Relaxed structures: Pm-3m RbGeI3(110) on Fd-3m Ge(100)

2 cells of RbGeI3(110) on 6 of Ge(100), with [1-10] along [011]; the film is strained by +3.0% and −2.9% in the plane and +0.5% along its normal. The learned potential PET-MAD placed the film on the substrate, for up to three pairs of terminations. DFT then relaxed up to 6 Å on each side of the interface, with the rest of the substrate held and the rest of the film rigid, and the same atoms of each slab alone.

The interface (108 Ge, 12 H, 36 I and 12 Rb atoms), relaxed in r2SCAN+rVV10:
168
Lattice="8.0016 0 0 0 12.0024 0 0 0 61.44" pbc="T T F"
H 1.194 2.016 6.856
H 2.812 2.007 6.861
H 5.195 2.016 6.856
H 6.813 2.007 6.861
H 1.194 6.016 6.856
H 2.812 6.008 6.861
H 5.195 6.016 6.856
H 6.813 6.008 6.861
H 1.194 10.017 6.856
H 2.812 10.009 6.861
H 5.195 10.017 6.856
H 6.813 10.009 6.861
Ge 0.005 2.009 7.8
Ge 4.006 2.009 7.8
Ge 0.005 6.01 7.8
Ge 4.006 6.01 7.8
Ge 0.005 10.011 7.8
Ge 4.006 10.011 7.8
Ge 0.003 0.008 9.178
Ge 4.004 0.008 9.178
Ge 0.003 4.009 9.178
Ge 4.004 4.009 9.178
Ge 0.003 8.01 9.178
Ge 4.004 8.01 9.178
Ge 2.004 0.005 10.586
Ge 6.004 0.005 10.586
Ge 2.004 4.005 10.586
Ge 6.004 4.005 10.586
Ge 2.004 8.006 10.586
Ge 6.004 8.006 10.586
Ge 2.001 2.004 12.008
Ge 6.002 2.004 12.008
Ge 2.001 6.005 12.008
Ge 6.002 6.005 12.008
Ge 2.001 10.006 12.008
Ge 6.002 10.006 12.008
Ge 0 2 13.424
Ge 4.001 2 13.424
Ge 0 6.001 13.424
Ge 4.001 6.001 13.424
Ge 0 10.002 13.424
Ge 4.001 10.002 13.424
Ge 0 0 14.839
Ge 4.001 0 14.839
Ge 0 4.001 14.839
Ge 4.001 4.001 14.839
Ge 0 8.002 14.839
Ge 4.001 8.002 14.839
Ge 2 0 16.253
Ge 6.001 0 16.253
Ge 2 4.001 16.253
Ge 6.001 4.001 16.253
Ge 2 8.002 16.253
Ge 6.001 8.002 16.253
Ge 2 2 17.668
Ge 6.001 2 17.668
Ge 2 6.001 17.668
Ge 6.001 6.001 17.668
Ge 2 10.002 17.668
Ge 6.001 10.002 17.668
Ge 0 2 19.082
Ge 4.001 2 19.082
Ge 0 6.001 19.082
Ge 4.001 6.001 19.082
Ge 0 10.002 19.082
Ge 4.001 10.002 19.082
Ge 0 0 20.497
Ge 4.001 0 20.497
Ge 0 4.001 20.497
Ge 4.001 4.001 20.497
Ge 0 8.002 20.497
Ge 4.001 8.002 20.497
Ge 2 0 21.911
Ge 6.001 0 21.911
Ge 2 4.001 21.911
Ge 6.001 4.001 21.911
Ge 2 8.002 21.911
Ge 6.001 8.002 21.911
Ge 2 2 23.326
Ge 6.001 2 23.326
Ge 2 6.001 23.326
Ge 6.001 6.001 23.326
Ge 2 10.002 23.326
Ge 6.001 10.002 23.326
Ge 0.004 1.985 24.692
Ge 0.016 6.001 24.659
Ge 0.004 10.017 24.692
Ge 3.987 1.997 24.823
Ge 3.977 6.001 24.808
Ge 3.987 10.005 24.824
Ge 0.018 4.006 26.014
Ge 0.019 7.996 26.015
Ge 0.019 0 26.108
Ge 3.905 0 26.332
Ge 3.99 4 26.281
Ge 3.991 8.002 26.281
Ge 6.122 4.185 27.52
Ge 6.123 7.817 27.52
Ge 6.045 0 27.567
Ge 1.878 3.952 27.611
Ge 1.879 8.051 27.613
Ge 1.826 0.001 27.797
Ge 6.717 2.098 28.663
Ge 1.064 6.001 28.7
Ge 6.718 9.904 28.662
Ge 1.228 2.069 29.121
Ge 1.229 9.935 29.122
Ge 6.552 6 29.195
I 5.111 2.481 30.765
I 5.11 9.52 30.762
I 2.229 5.992 31.146
Ge 2.132 2.667 31.509
Ge 2.134 9.342 31.51
I 2.217 0 32.455
Rb 5.822 6.006 32.679
Rb 6.393 12 32.897
I 0.153 3.209 33.666
I 0.155 8.796 33.67
I 4.136 3.077 34.515
I 4.139 8.94 34.515
Rb 2.437 0.006 36.334
I 6.437 0.006 36.334
Ge 6.437 3.007 36.334
Rb 2.437 6.007 36.334
I 6.437 6.007 36.334
Ge 6.437 9.008 36.334
I 0.436 3.007 38.405
I 4.437 3.007 38.405
I 0.436 9.008 38.405
I 4.437 9.008 38.405
I 2.437 0.006 40.475
Rb 6.437 0.006 40.475
Ge 2.437 3.007 40.475
I 2.437 6.007 40.475
Rb 6.437 6.007 40.475
Ge 2.437 9.008 40.475
I 0.436 3.007 42.546
I 4.437 3.007 42.546
I 0.436 9.008 42.546
I 4.437 9.008 42.546
Rb 2.437 0.006 44.616
I 6.437 0.006 44.616
Ge 6.437 3.007 44.616
Rb 2.437 6.007 44.616
I 6.437 6.007 44.616
Ge 6.437 9.008 44.616
I 0.436 3.007 46.687
I 4.437 3.007 46.687
I 0.436 9.008 46.687
I 4.437 9.008 46.687
I 2.437 0.006 48.758
Rb 6.437 0.006 48.758
Ge 2.437 3.007 48.758
I 2.437 6.007 48.758
Rb 6.437 6.007 48.758
Ge 2.437 9.008 48.758
I 0.054 2.997 50.591
I 0.054 8.998 50.591
I 4.193 3.006 51.032
I 4.193 9.007 51.032
Rb 2.431 0.051 52.481
Rb 2.431 6.052 52.481
I 6.564 5.923 53.044
I 6.564 11.924 53.044
Ge 6.978 3.185 53.141
Ge 6.978 9.186 53.141
I 1.314 3.116 54.512
I 1.314 9.118 54.512

The strained slab of Pm-3m RbGeI3(110) alone (12 Ge, 36 I and 12 Rb atoms), relaxed in r2SCAN+rVV10:
60
Lattice="8.0016 0 0 0 12.0024 0 0 0 38.4" pbc="T T F"
I 5.308 3.142 7.239
I 5.311 9.142 7.236
Ge 2.997 3.198 8.634
Ge 3 9.2 8.629
I 2.585 5.943 8.718
I 2.583 11.944 8.704
Rb 6.456 6.082 9.25
Rb 6.448 0.079 9.253
I 0.204 3.026 10.714
I 0.207 9.029 10.717
I 4.085 3.009 11.16
I 4.089 9.02 11.156
Rb 2.476 0.027 12.99
I 6.476 0.027 12.99
Ge 6.476 3.028 12.99
Rb 2.476 6.028 12.99
I 6.476 6.028 12.99
Ge 6.476 9.029 12.99
I 0.475 3.028 15.061
I 4.476 3.028 15.061
I 0.475 9.029 15.061
I 4.476 9.029 15.061
I 2.476 0.027 17.131
Rb 6.476 0.027 17.131
Ge 2.476 3.028 17.131
I 2.476 6.028 17.131
Rb 6.476 6.028 17.131
Ge 2.476 9.029 17.131
I 0.475 3.028 19.202
I 4.476 3.028 19.202
I 0.475 9.029 19.202
I 4.476 9.029 19.202
Rb 2.476 0.027 21.273
I 6.476 0.027 21.273
Ge 6.476 3.028 21.273
Rb 2.476 6.028 21.273
I 6.476 6.028 21.273
Ge 6.476 9.029 21.273
I 0.475 3.028 23.343
I 4.476 3.028 23.343
I 0.475 9.029 23.343
I 4.476 9.029 23.343
I 2.476 0.027 25.414
Rb 6.476 0.027 25.414
Ge 2.476 3.028 25.414
I 2.476 6.028 25.414
Rb 6.476 6.028 25.414
Ge 2.476 9.029 25.414
I 0.093 3.018 27.247
I 0.093 9.019 27.247
I 4.232 3.027 27.688
I 4.232 9.028 27.688
Rb 2.47 0.072 29.137
Rb 2.47 6.073 29.137
I 6.603 5.944 29.7
I 6.603 11.945 29.7
Ge 7.017 3.206 29.797
Ge 7.017 9.207 29.797
I 1.353 3.137 31.169
I 1.353 9.139 31.169
